Relaxed structures: Fm-3m PbSe(110) on Fm-3m K2Pt(110)

3 cells of PbSe(110) on 2 of K2Pt(110), with [1-1-2] along [001]; the film is strained by −0.4% and −0.4% in the plane and +0.5% along its normal. The learned potential PET-MAD placed the film on the substrate, for up to three pairs of terminations. DFT then relaxed up to 6 Å on each side of the interface, with the rest of the substrate held and the rest of the film rigid, and the same atoms of each slab alone.

The interface (36 K, 33 Pb, 18 Pt and 33 Se atoms), relaxed in r2SCAN+rVV10:
120
Lattice="0 7.4952 0 -10.5998 0 0 0 0 60.48" pbc="T T F"
K -7.948 1.771 7.639
K -2.648 1.771 7.639
K -7.949 5.721 7.643
K -2.649 5.721 7.643
Pt -5.306 7.491 7.797
Pt -0.006 7.491 7.797
Pt -7.955 3.746 10.218
Pt -2.655 3.746 10.218
K -5.302 1.88 10.318
K -0.002 1.88 10.318
K -5.3 5.613 10.323
K 0 5.613 10.323
Pt -5.3 0 12.93
Pt 0 0 12.93
K -7.95 1.874 12.93
K -2.65 1.874 12.93
K -7.95 5.621 12.93
K -2.65 5.621 12.93
K -5.3 1.874 15.58
K 0 1.874 15.58
Pt -7.95 3.748 15.58
Pt -2.65 3.748 15.58
K -5.3 5.621 15.58
K 0 5.621 15.58
Pt -5.3 0 18.23
Pt 0 0 18.23
K -7.95 1.874 18.23
K -2.65 1.874 18.23
K -7.95 5.621 18.23
K -2.65 5.621 18.23
K -5.3 1.874 20.88
K 0 1.874 20.88
Pt -7.95 3.748 20.88
Pt -2.65 3.748 20.88
K -5.3 5.621 20.88
K 0 5.621 20.88
Pt -5.3 0 23.53
Pt 0 0 23.53
K -7.95 1.874 23.53
K -2.65 1.874 23.53
K -7.95 5.621 23.53
K -2.65 5.621 23.53
K -5.184 2.088 25.851
Pt -7.965 3.713 25.986
K -10.499 5.712 26.219
Pt -2.699 3.848 26.29
K -0.241 1.949 26.412
K -5.346 5.669 26.365
K -7.747 1.323 27.949
K -8.042 4.559 28.978
K -2.049 5.475 29.092
Pt -10.252 0.194 29.197
Pt -5.861 6.801 29.322
K -3.962 2.046 29.365
Pb -0.799 1.958 30.927
Se -6.686 2.424 30.991
Pb -8.11 7.373 30.966
Se -10.254 4.688 31.108
Pb -4.928 5.107 31.25
Se -3.044 7.341 31.35
Se -10.071 1.025 33.201
Se -3.055 3.546 33.212
Pb -8.393 3.573 33.172
Pb -1.242 5.979 33.239
Pb -4.829 1.16 33.276
Se -6.594 6.051 33.281
Pb -1.313 2.321 35.384
Pb -4.767 4.787 35.424
Se -6.636 2.308 35.488
Se -10.11 4.798 35.506
Se -3.094 7.324 35.452
Pb -8.349 7.318 35.573
Se -10.132 1.055 37.613
Pb -4.832 1.055 37.613
Pb -8.366 3.554 37.613
Se -3.066 3.554 37.613
Se -6.599 6.052 37.613
Pb -1.299 6.052 37.613
Se -6.599 2.305 39.795
Pb -1.299 2.305 39.795
Se -10.132 4.803 39.795
Pb -4.832 4.803 39.795
Pb -8.366 7.301 39.795
Se -3.066 7.301 39.795
Se -10.132 1.055 41.978
Pb -4.832 1.055 41.978
Pb -8.366 3.554 41.978
Se -3.066 3.554 41.978
Se -6.599 6.052 41.978
Pb -1.299 6.052 41.978
Se -6.599 2.305 44.161
Pb -1.299 2.305 44.161
Se -10.132 4.803 44.161
Pb -4.832 4.803 44.161
Pb -8.366 7.301 44.161
Se -3.066 7.301 44.161
Se -10.132 1.055 46.344
Pb -4.832 1.055 46.344
Pb -8.366 3.554 46.344
Se -3.066 3.554 46.344
Se -6.599 6.052 46.344
Pb -1.299 6.052 46.344
Se -6.609 2.288 48.425
Pb -1.315 2.284 48.435
Se -10.143 4.787 48.425
Pb -4.848 4.782 48.435
Pb -8.382 7.281 48.435
Se -3.076 7.285 48.425
Se -10.145 1.034 50.829
Pb -4.842 1.052 50.846
Se -3.079 3.533 50.829
Pb -8.375 3.55 50.846
Se -6.612 6.031 50.829
Pb -1.308 6.048 50.846
Se -6.667 2.222 52.797
Pb -1.21 2.433 52.769
Se -10.2 4.72 52.797
Pb -4.744 4.932 52.769
Se -3.134 7.219 52.797
Pb -8.277 7.43 52.769

The strained slab of Fm-3m PbSe(110) alone (33 Pb and 33 Se atoms), relaxed in r2SCAN+rVV10:
66
Lattice="0 7.4952 0 -10.5998 0 0 0 0 35.84" pbc="T T F"
Se -6.635 2.26 7.103
Pb -1.178 2.474 7.137
Se -10.169 4.754 7.101
Pb -4.711 4.973 7.143
Se -3.1 7.255 7.106
Pb -8.244 7.469 7.138
Se -10.12 1.068 9.074
Pb -4.817 1.086 9.056
Pb -8.352 3.583 9.057
Se -3.054 3.568 9.079
Se -6.59 6.065 9.078
Pb -1.284 6.081 9.058
Se -6.606 2.292 11.465
Pb -1.261 2.353 11.462
Se -10.14 4.79 11.466
Pb -4.795 4.852 11.46
Se -3.072 7.288 11.465
Pb -8.33 7.351 11.463
Se -10.121 1.069 13.554
Pb -4.821 1.069 13.554
Pb -8.354 3.567 13.554
Se -3.054 3.567 13.554
Se -6.588 6.066 13.554
Pb -1.288 6.066 13.554
Se -6.588 2.318 15.736
Pb -1.288 2.318 15.736
Se -10.121 4.816 15.736
Pb -4.821 4.816 15.736
Pb -8.354 7.315 15.736
Se -3.054 7.315 15.736
Se -10.121 1.069 17.919
Pb -4.821 1.069 17.919
Pb -8.354 3.567 17.919
Se -3.054 3.567 17.919
Se -6.588 6.066 17.919
Pb -1.288 6.066 17.919
Se -6.588 2.318 20.102
Pb -1.288 2.318 20.102
Se -10.121 4.816 20.102
Pb -4.821 4.816 20.102
Pb -8.354 7.315 20.102
Se -3.054 7.315 20.102
Se -10.121 1.069 22.285
Pb -4.821 1.069 22.285
Pb -8.354 3.567 22.285
Se -3.054 3.567 22.285
Se -6.588 6.066 22.285
Pb -1.288 6.066 22.285
Se -6.598 2.302 24.366
Pb -1.304 2.297 24.375
Se -10.131 4.8 24.366
Pb -4.837 4.796 24.375
Pb -8.37 7.294 24.375
Se -3.065 7.299 24.366
Se -10.134 1.048 26.77
Pb -4.83 1.065 26.787
Se -3.067 3.546 26.77
Pb -8.364 3.563 26.787
Se -6.601 6.044 26.77
Pb -1.297 6.062 26.787
Se -6.655 2.235 28.738
Pb -1.199 2.447 28.71
Se -10.189 4.734 28.738
Pb -4.732 4.945 28.71
Se -3.122 7.232 28.738
Pb -8.266 7.443 28.71
